Relaxed structures: P4/nmm BaZrN2(001) on Fd-3m CoAl2O4(100)

2 cells of BaZrN2(001) on 1 of CoAl2O4(100), with [1-10] along [011]; the film is strained by −3.1% and −3.1% in the plane and +3.9% along its normal. The learned potential PET-MAD placed the film on the substrate, for up to three pairs of terminations. DFT then relaxed up to 6 Å on each side of the interface, with the rest of the substrate held and the rest of the film rigid, and the same atoms of each slab alone.

The interface (18 Al, 12 Ba, 9 Co, 24 N, 36 O and 12 Zr atoms), relaxed in r2SCAN+rVV10:
111
Lattice="5.7049 0 0 0 5.7049 0 0 0 57.6" pbc="T T F"
O 1.215 5.287 6.711
O 4.208 3.502 7.2
Al 5.591 4.462 7.289
Co 2.369 5.655 8.1
Al 4.192 2.875 8.923
O 5.655 1.711 9.01
O 2.759 1.579 9.131
O 0.076 4.184 9.064
O 2.737 4.114 9.288
Al 1.321 2.836 9.35
Co 5.692 0.146 10.131
O 4.084 2.843 10.992
O 1.577 2.819 11.137
Al 2.868 1.418 11.152
Al 2.855 4.276 11.152
O 1.582 0.011 11.26
O 4.117 0.002 11.251
Co 5.626 2.852 12.168
O 2.852 1.263 13.049
O 2.852 4.442 13.049
Al 1.426 0 13.165
Al 4.279 0 13.165
O 0 1.263 13.281
O 0 4.442 13.281
Co 2.852 2.852 14.174
O 1.263 0 15.066
O 4.442 0 15.066
Al 0 1.426 15.182
Al 0 4.279 15.182
O 1.263 2.852 15.298
O 4.442 2.852 15.298
Co 2.852 0 16.19
O 0 1.59 17.083
O 0 4.115 17.083
Al 1.426 2.852 17.199
Al 4.279 2.852 17.199
O 2.852 1.59 17.314
O 2.852 4.115 17.314
Co 0 0 18.207
O 1.59 2.852 19.1
O 4.115 2.852 19.1
Al 2.852 1.426 19.216
Al 2.852 4.279 19.216
O 1.59 0 19.331
O 4.115 0 19.331
Co 0.001 2.773 20.213
O 2.847 1.271 21.14
O 2.844 4.428 21.12
Al 1.425 0.009 21.22
Al 4.266 0.005 21.229
O 5.703 4.432 21.236
O 5.697 1.23 21.394
Co 2.825 2.853 22.345
Al 5.7 4.152 23.02
O 4.439 5.589 23.122
O 1.24 5.614 23.159
Al 0.002 1.377 23.398
O 1.193 2.839 23.351
O 4.464 2.849 23.437
Co 2.814 5.178 24.119
O 5.45 1.35 25.191
O 3.296 4.036 25.441
Al 4.389 2.687 25.533
Ba 1.563 2.672 27.05
Ba 4.501 5.563 27.248
N 4.466 2.681 27.412
N 1.641 5.641 27.601
Zr 4.454 2.713 29.493
Zr 1.62 5.579 29.539
N 0.166 1.308 30.31
N 3.055 1.311 30.322
N 0.162 4.128 30.269
N 3.053 4.13 30.311
Zr 1.605 2.723 31.084
Zr 4.465 5.569 31.09
N 1.608 2.719 33.096
N 4.46 5.571 33.096
Ba 4.461 2.722 33.355
Ba 1.609 5.575 33.355
Ba 1.608 2.722 35.931
Ba 4.461 5.574 35.931
N 4.459 2.717 36.189
N 1.607 5.57 36.189
Zr 4.459 2.718 38.201
Zr 1.607 5.571 38.201
N 0.181 1.292 38.985
N 3.033 1.292 38.988
N 0.181 4.145 38.988
N 3.034 4.144 38.985
Zr 1.607 2.719 39.775
Zr 4.46 5.572 39.775
N 1.608 2.719 41.786
N 4.46 5.571 41.786
Ba 4.461 2.722 42.045
Ba 1.609 5.575 42.045
Ba 1.608 2.722 44.62
Ba 4.461 5.574 44.62
N 4.459 2.717 44.879
N 1.607 5.57 44.879
Zr 4.461 2.716 46.889
Zr 1.609 5.569 46.889
N 0.185 1.288 47.659
N 3.034 1.289 47.659
N 0.182 4.141 47.659
N 3.037 4.141 47.659
Zr 1.609 2.717 48.455
Zr 4.461 5.569 48.455
N 1.609 2.709 50.45
N 4.461 5.562 50.45
Ba 4.471 2.723 50.91
Ba 1.618 5.575 50.91

The strained slab of P4/nmm BaZrN2(001) alone (12 Ba, 24 N and 12 Zr atoms), relaxed in r2SCAN+rVV10:
48
Lattice="5.7049 0 0 0 5.7049 0 0 0 38.4" pbc="T T F"
Ba 1.607 2.727 7.382
Ba 4.46 5.579 7.382
N 4.454 2.725 7.73
N 1.603 5.576 7.73
Zr 4.456 2.725 9.729
Zr 1.604 5.578 9.729
N 0.177 1.299 10.518
N 3.03 1.299 10.518
N 0.177 4.151 10.518
N 3.029 4.151 10.518
Zr 1.603 2.725 11.302
Zr 4.455 5.577 11.302
N 1.602 2.723 13.312
N 4.454 5.576 13.312
Ba 4.456 2.727 13.571
Ba 1.603 5.579 13.571
Ba 1.603 2.727 16.146
Ba 4.455 5.579 16.146
N 4.453 2.722 16.404
N 1.601 5.575 16.404
Zr 4.454 2.723 18.416
Zr 1.601 5.575 18.416
N 0.175 1.296 19.201
N 3.028 1.297 19.204
N 0.175 4.15 19.204
N 3.028 4.149 19.201
Zr 1.601 2.724 19.99
Zr 4.454 5.576 19.99
N 1.602 2.723 22.001
N 4.454 5.576 22.001
Ba 4.456 2.727 22.261
Ba 1.603 5.579 22.261
Ba 1.603 2.727 24.836
Ba 4.455 5.579 24.836
N 4.453 2.722 25.094
N 1.601 5.575 25.094
Zr 4.456 2.721 27.105
Zr 1.603 5.574 27.105
N 0.179 1.293 27.875
N 3.029 1.294 27.874
N 0.176 4.146 27.874
N 3.031 4.146 27.875
Zr 1.603 2.722 28.67
Zr 4.455 5.574 28.67
N 1.603 2.714 30.665
N 4.455 5.566 30.665
Ba 4.465 2.728 31.125
Ba 1.612 5.58 31.125

The interface (18 Al, 12 Ba, 9 Co, 24 N, 36 O and 12 Zr atoms), relaxed in r2SCAN+rVV10:
111
Lattice="5.7049 0 0 0 5.7049 0 0 0 57.6" pbc="T T F"
O 1.255 5.503 6.768
O 4.094 4.053 7.287
Al 5.629 4.783 7.435
Co 2.711 5.496 7.927
O 5.605 1.723 8.943
Al 4.186 2.963 8.982
O 2.789 1.593 9.096
O 0.092 4.169 9.11
Al 1.334 2.791 9.333
O 2.704 4.104 9.346
Co 5.703 0.186 10.152
O 4.093 2.849 11.002
Al 2.878 1.41 11.141
O 1.567 2.779 11.141
Al 2.834 4.267 11.179
O 1.576 0.01 11.274
O 4.118 0 11.261
Co 5.631 2.852 12.184
O 2.852 1.263 13.061
O 2.852 4.442 13.061
Al 1.426 0 13.177
Al 4.279 0 13.177
O 0 1.263 13.293
O 0 4.442 13.293
Co 2.852 2.852 14.186
O 1.263 0 15.078
O 4.442 0 15.078
Al 0 1.426 15.194
Al 0 4.279 15.194
O 1.263 2.852 15.31
O 4.442 2.852 15.31
Co 2.852 0 16.203
O 0 1.59 17.095
O 0 4.115 17.095
Al 1.426 2.852 17.211
Al 4.279 2.852 17.211
O 2.852 1.59 17.327
O 2.852 4.115 17.327
Co 0 0 18.22
O 1.59 2.852 19.112
O 4.115 2.852 19.112
Al 2.852 1.426 19.228
Al 2.852 4.279 19.228
O 1.59 0 19.344
O 4.115 0 19.344
Co 0.001 2.853 20.197
Al 1.435 0 21.226
Al 4.249 0 21.246
O 2.851 1.285 21.159
O 2.851 4.42 21.159
O 5.673 1.259 21.294
O 5.673 4.446 21.294
Co 2.895 2.852 22.46
O 1.207 0 23.109
Al 0.03 1.459 23.124
Al 0.03 4.246 23.124
O 4.501 0 23.159
O 1.177 2.853 23.257
O 4.559 2.852 23.681
Co 2.794 0.001 24.223
O 2.876 1.446 25.355
O 2.876 4.262 25.355
Al 3.816 2.854 25.511
Ba 1.25 2.855 27.078
Ba 3.93 0.002 27.292
N 4.321 2.854 27.313
N 0.999 0 27.579
Zr 4.15 2.855 29.411
Zr 1.187 0.002 29.489
N 2.699 1.449 30.149
N 2.699 4.261 30.149
N 5.503 1.453 30.319
N 5.503 4.257 30.319
Zr 4.077 0.003 31.025
Zr 1.272 2.855 31.019
N 4.101 0.001 33.03
N 1.248 2.854 33.03
Ba 1.25 0.005 33.289
Ba 4.102 2.857 33.289
Ba 4.102 0.004 35.865
Ba 1.249 2.857 35.865
N 1.247 0 36.123
N 4.1 2.852 36.123
Zr 1.248 0.001 38.135
Zr 4.1 2.853 38.135
N 2.674 1.427 38.922
N 5.527 1.426 38.919
N 2.674 4.279 38.919
N 5.527 4.28 38.922
Zr 4.1 0.002 39.709
Zr 1.248 2.854 39.709
N 4.101 0.001 41.72
N 1.248 2.854 41.72
Ba 1.25 0.005 41.979
Ba 4.102 2.857 41.979
Ba 4.102 0.004 44.555
Ba 1.249 2.857 44.555
N 1.247 0 44.813
N 4.1 2.852 44.813
Zr 4.102 2.851 46.823
Zr 1.25 5.704 46.823
N 2.675 1.424 47.593
N 5.53 1.423 47.593
N 2.678 4.276 47.593
N 5.528 4.276 47.593
Zr 4.102 -0.001 48.389
Zr 1.25 2.852 48.389
N 1.249 2.844 50.384
N 4.102 5.697 50.384
Ba 1.259 0.006 50.844
Ba 4.111 2.858 50.844
